Relaxed structures from a DFT study of the Σ7 (21-30)[0001] symmetric tilt grain boundary in AlB2-type TiB2

They can include metastable forms and reference structures, such as a clean host or a free molecule. Learned potentials proposed many of the starting structures, and made any amorphous part.

One form of the boundary (48 B and 24 Ti atoms), relaxed in r2SCAN:
72
Lattice="3.2222 0 0 0 8.0028 0 0 0 23.9482" pbc="T T T"
B 1.611 3.715 0.169
Ti 0 5.422 0.52
B 1.611 7.137 0.862
B 1.611 0.866 1.142
Ti 0 2.581 1.484
B 1.611 4.288 1.835
B 1.611 5.984 2.188
Ti 0 7.708 2.477
B 1.611 1.441 2.776
B 1.611 3.167 3.157
Ti 0 4.86 3.546
B 1.611 6.546 3.845
B 1.611 0.268 4.049
Ti 0 2.036 4.393
B 1.611 3.746 4.857
B 1.611 5.413 5.283
Ti 0 7.11 5.445
B 1.611 0.846 5.602
B 1.611 2.592 6.086
Ti 0 1.37 6.989
Ti 0 4.287 6.989
B 1.611 6.082 6.989
B 1.611 7.808 6.989
B 1.611 2.592 7.892
B 1.611 0.846 8.376
Ti 0 7.11 8.534
B 1.611 5.413 8.695
B 1.611 3.746 9.121
Ti 0 2.036 9.585
B 1.611 0.268 9.929
B 1.611 6.546 10.133
Ti 0 4.86 10.432
B 1.611 3.167 10.821
B 1.611 1.441 11.202
Ti 0 7.708 11.501
B 1.611 5.984 11.79
B 1.611 4.288 12.143
Ti 0 2.581 12.494
B 1.611 0.866 12.837
B 1.611 7.137 13.116
Ti 0 5.422 13.458
B 1.611 3.715 13.809
B 1.611 2.018 14.162
Ti 0 0.295 14.451
B 1.611 6.561 14.75
B 1.611 4.836 15.132
Ti 0 3.143 15.52
B 1.611 1.457 15.819
B 1.611 7.735 16.023
Ti 0 5.967 16.367
B 1.611 4.257 16.832
B 1.611 2.59 17.258
Ti 0 0.893 17.419
B 1.611 7.157 17.576
B 1.611 5.41 18.06
B 1.611 0.195 18.963
B 1.611 1.921 18.963
Ti 0 3.716 18.963
Ti 0 6.632 18.963
B 1.611 5.41 19.866
B 1.611 7.157 20.35
Ti 0 0.893 20.508
B 1.611 2.59 20.669
B 1.611 4.257 21.095
Ti 0 5.967 21.559
B 1.611 7.735 21.903
B 1.611 1.457 22.107
Ti 0 3.143 22.406
B 1.611 4.836 22.795
B 1.611 6.561 23.176
Ti 0 0.295 23.475
B 1.611 2.018 23.764

One form of the boundary (48 B and 24 Ti atoms), relaxed in r2SCAN:
72
Lattice="3.2222 0 0 0 8.0028 0 0 0 24.1628" pbc="T T T"
B 0.806 2.863 0.167
Ti 2.417 4.582 0.502
B 0.806 6.287 0.838
B 0.806 7.997 1.183
Ti 2.417 1.716 1.479
B 0.806 3.438 1.801
B 0.806 5.144 2.183
Ti 2.417 6.862 2.505
B 0.806 0.57 2.826
B 0.806 2.286 3.098
Ti 2.417 4 3.493
B 0.806 5.722 3.843
B 0.806 7.456 4.219
Ti 2.417 1.182 4.46
B 0.806 2.85 4.65
B 0.806 4.494 5.306
Ti 2.417 6.269 5.383
B 0.806 0.114 5.885
B 2.417 4.116 6.217
Ti 0.806 2.267 6.718
B 2.417 0.492 6.795
B 2.417 6.851 7.452
Ti 0.806 5.184 7.642
B 2.417 3.455 7.883
B 2.417 1.72 8.259
Ti 0.806 8.002 8.608
B 2.417 6.288 9.003
B 2.417 4.572 9.275
Ti 0.806 2.86 9.596
B 2.417 1.143 9.919
B 2.417 7.439 10.301
Ti 0.806 5.717 10.623
B 2.417 3.996 10.919
B 2.417 2.285 11.263
Ti 0.806 0.58 11.599
B 2.417 6.864 11.934
B 2.417 5.14 12.249
Ti 0.806 3.421 12.584
B 2.417 1.716 12.919
B 2.417 0.005 13.264
Ti 0.806 6.287 13.56
B 2.417 4.565 13.882
B 2.417 2.858 14.264
Ti 0.806 1.141 14.586
B 2.417 7.433 14.908
B 2.417 5.717 15.18
Ti 0.806 4.003 15.575
B 2.417 2.281 15.924
B 2.417 0.547 16.3
Ti 0.806 6.82 16.541
B 2.417 5.153 16.731
B 2.417 3.509 17.388
Ti 0.806 1.734 17.465
B 2.417 7.888 17.966
B 0.806 3.887 18.298
Ti 2.417 5.736 18.8
B 0.806 7.511 18.877
B 0.806 1.152 19.533
Ti 2.417 2.819 19.723
B 0.806 4.548 19.964
B 0.806 6.283 20.34
Ti 2.417 0.001 20.689
B 0.806 1.715 21.085
B 0.806 3.431 21.357
Ti 2.417 5.142 21.678
B 0.806 6.86 22
B 0.806 0.563 22.382
Ti 2.417 2.286 22.704
B 0.806 4.007 23
B 0.806 5.717 23.345
Ti 2.417 7.422 23.681
B 0.806 1.138 24.015

The cleaved cell (48 B and 24 Ti atoms), relaxed in r2SCAN:
72
Lattice="3.2222 0 0 0 8.0028 0 0 0 36.9482" pbc="T T F"
Ti 0.002 1.279 6.883
B 1.613 7.703 7.134
B 1.613 6.03 7.459
Ti 0.002 4.357 7.758
B 1.613 2.571 8.039
B 1.613 0.868 8.437
Ti 0.002 7.137 8.722
B 1.613 5.437 9.076
B 1.613 3.715 9.37
Ti 0.002 2.006 9.733
B 1.613 0.289 10.086
B 1.613 6.574 10.408
Ti 0.002 4.864 10.718
B 1.613 3.15 11.055
B 1.613 1.439 11.4
Ti 0.002 7.724 11.728
B 1.613 6.005 12.049
B 1.613 4.29 12.382
Ti 0.002 2.581 12.721
B 1.613 0.87 13.052
B 1.613 7.147 13.357
Ti 0.002 5.428 13.703
B 1.613 3.72 14.045
B 1.613 2.023 14.388
Ti 0.002 0.304 14.683
B 1.613 6.571 14.99
B 1.613 4.842 15.368
Ti 0.002 3.149 15.754
B 1.613 1.465 16.05
B 1.613 7.744 16.258
Ti 0.002 5.975 16.604
B 1.613 4.264 17.068
B 1.613 2.596 17.49
Ti 0.002 0.9 17.65
B 1.613 7.167 17.812
B 1.613 5.418 18.296
B 1.613 0.204 19.197
B 1.613 1.931 19.198
Ti 0.002 3.723 19.185
Ti 0.002 6.642 19.198
B 1.613 5.419 20.1
B 1.613 7.167 20.584
Ti 0.002 0.903 20.743
B 1.613 2.6 20.903
B 1.613 4.266 21.33
Ti 0.002 5.977 21.793
B 1.613 7.747 22.135
B 1.613 1.468 22.344
Ti 0.002 3.15 22.649
B 1.613 4.846 23.027
B 1.613 6.574 23.406
Ti 0.002 0.307 23.71
B 1.613 2.028 24.003
B 1.613 3.723 24.356
Ti 0.002 5.437 24.695
B 1.613 7.15 25.033
B 1.613 0.873 25.34
Ti 0.002 2.591 25.661
B 1.613 4.297 26.026
B 1.613 6.012 26.346
Ti 0.002 7.714 26.659
B 1.613 1.437 26.985
B 1.613 3.16 27.36
Ti 0.002 4.862 27.715
B 1.613 6.572 27.999
B 1.613 0.276 28.326
Ti 0.002 1.993 28.589
B 1.613 3.742 29.09
B 1.613 5.457 29.288
Ti 0.002 7.131 29.643
B 1.613 0.853 29.931
B 1.613 2.427 30.065
